Relaxed structures from a DFT study of interstitial Ta in Si3N4 (P63/m)

They can include metastable forms, forms that only their symmetry keeps from distorting, and reference structures, such as a clean host or a free molecule. Many lattices were held, and may come from another functional. Learned potentials proposed many of the starting structures, and made any amorphous part.

A supercell with the defect (96 N, 72 Si and 1 Ta atoms, charge +1, net moment 2 μB), relaxed in HSE06:
169
Lattice="0 -13.173 0 11.4082 -6.5865 0 -3.8027 6.5865 11.6245" pbc="T T T"
N 8.667 -15.411 0.678
Si 5.389 -14.681 0.698
Si 10.02 -14.34 0.694
N 5.155 -12.966 0.694
N 1.369 -11.2 0.733
N 9.007 -11.166 0.702
Si -0.218 -10.493 0.732
Si 7.405 -10.501 0.693
N 0.002 -8.773 0.736
N 4.827 -8.773 0.728
N 7.597 -8.789 0.733
Si 1.593 -8.101 0.723
Si 9.192 -8.111 0.732
Si 6.222 -7.74 0.726
N 1.394 -6.378 0.727
N 9.009 -6.385 0.736
N 5.191 -4.605 0.728
Si 3.6 -3.917 0.724
N 1.023 -2.168 0.734
N 3.812 -2.201 0.737
Si 2.431 -1.153 0.732
Si 7.85 -15.823 2.144
Si 5.137 -12.023 2.141
Si 9.839 -11.621 2.15
N 10.381 -17.574 2.188
N 6.273 -15.037 2.185
N 2.413 -13.375 2.188
N 9.888 -13.386 2.18
Si 2.2 -11.652 2.181
N 6.634 -11.098 2.161
N 3.793 -10.97 2.183
Si 4.009 -9.25 2.177
N 10.024 -8.576 2.187
N 2.429 -8.548 2.176
N 6.204 -6.789 2.18
Si 1.395 -5.431 2.175
Si 8.981 -5.428 2.182
Si 6.023 -5.064 2.178
N 0.014 -4.387 2.178
N 2.793 -4.417 2.177
N 7.61 -4.366 2.185
Si 0.213 -2.665 2.18
Ta 7.606 -13.173 2.907
N 5.323 -12.959 3.632
N 8.938 -11.309 3.628
N 1.373 -11.211 3.636
Si -0.206 -10.509 3.635
N 0.009 -8.789 3.629
N 4.829 -8.772 3.624
N 7.601 -8.808 3.627
Si 1.602 -8.107 3.631
Si 9.187 -8.11 3.634
Si 6.23 -7.745 3.63
N 1.389 -6.384 3.624
N 9.007 -6.384 3.632
N 5.187 -4.597 3.626
Si 3.59 -3.921 3.632
N 1.01 -2.169 3.635
N 3.789 -2.199 3.634
Si 2.408 -1.155 3.637
N 8.578 -15.25 3.651
Si 5.372 -14.724 3.663
Si 10.074 -14.322 3.671
Si 7.361 -10.524 3.668
Si 5.19 -12.005 5.118
Si 2.21 -11.658 5.089
N 3.801 -10.986 5.077
N 6.545 -10.936 5.134
Si 4.02 -9.267 5.081
N 2.434 -8.56 5.079
N -1.351 -6.793 5.118
N 6.202 -6.788 5.076
Si 1.372 -5.433 5.081
Si 8.989 -5.433 5.086
Si -1.586 -5.079 5.114
Si 6.019 -5.062 5.08
N -0.009 -4.385 5.075
N 2.779 -4.418 5.078
N 7.614 -4.384 5.079
Si 0.203 -2.669 5.088
Si 7.806 -2.672 5.12
N -1.389 -1.982 5.084
N 6.204 -2.008 5.11
N 2.409 -0.208 5.085
N -1.024 2.187 5.084
N 5.219 -12.974 6.55
N 1.373 -11.211 6.537
N 8.969 -11.21 6.547
Si -0.209 -10.503 6.543
N 0.007 -8.789 6.543
N 4.819 -8.755 6.529
N 7.607 -8.769 6.55
Si 1.596 -8.108 6.534
Si 9.197 -8.101 6.544
Si 6.222 -7.735 6.534
N 1.408 -6.383 6.529
N 9.022 -6.377 6.537
N 5.178 -4.618 6.529
Si 3.59 -3.919 6.532
N 1.012 -2.17 6.536
N 3.794 -2.202 6.543
Si 2.419 -1.157 6.543
N 8.622 -15.335 6.555
Si 7.39 -10.478 6.567
Si -1.367 -7.748 6.566
Si 5.382 -1.529 6.562
Si 5.185 -12.019 8.004
N 3.804 -10.979 7.983
N 6.584 -10.994 8.01
Si 4.015 -9.262 7.979
N 2.43 -8.559 7.985
N -1.403 -6.791 8.007
N 6.196 -6.787 7.985
Si 1.378 -5.433 7.98
Si -1.594 -5.067 8.002
Si 6.016 -5.064 7.981
N -0.002 -4.391 7.984
N 2.782 -4.415 7.981
N 7.607 -4.388 7.987
Si 0.208 -2.675 7.992
Si 7.816 -2.673 8.007
N -1.376 -1.97 7.994
N 6.228 -1.976 8.005
N 2.395 -0.207 7.993
Si -2.421 1.157 7.992
Si 2.212 1.518 7.992
N -1.019 2.178 7.994
N 4.824 -8.765 9.427
Si 1.594 -8.106 9.434
Si 6.223 -7.741 9.432
N 1.403 -6.382 9.43
N 5.181 -4.611 9.431
Si 3.593 -3.914 9.429
N 1.019 -2.178 9.443
N 3.801 -2.198 9.449
Si -2.213 -1.518 9.445
Si 2.421 -1.157 9.445
N -2.395 0.207 9.444
N 1.376 1.97 9.443
Si -0.208 2.675 9.445
Si 7.393 -10.498 9.458
N 0.003 -8.782 9.453
N 7.604 -8.781 9.453
Si -1.377 -7.74 9.457
N -2.429 -4.614 9.452
Si 5.393 -1.523 9.456
N 5.212 0.201 9.452
N -2.782 4.415 9.455
Si 5.186 -12.024 10.903
N 3.801 -10.991 10.887
N 6.589 -11.004 10.907
Si 4.018 -9.282 10.869
N 2.44 -8.55 10.89
N -1.408 -6.79 10.908
N 6.189 -6.785 10.887
Si 1.367 -5.425 10.871
Si -1.596 -5.065 10.903
Si 6.026 -5.057 10.874
N -0.007 -4.384 10.894
N 2.787 -4.425 10.881
N 7.614 -4.385 10.894
Si 0.209 -2.67 10.894
Si 7.818 -2.668 10.905
N -1.373 -1.962 10.899
N 6.231 -1.969 10.908
N 2.386 -0.21 10.899
Si -2.419 1.157 10.894
Si 2.211 1.515 10.893
N -1.012 2.171 10.9
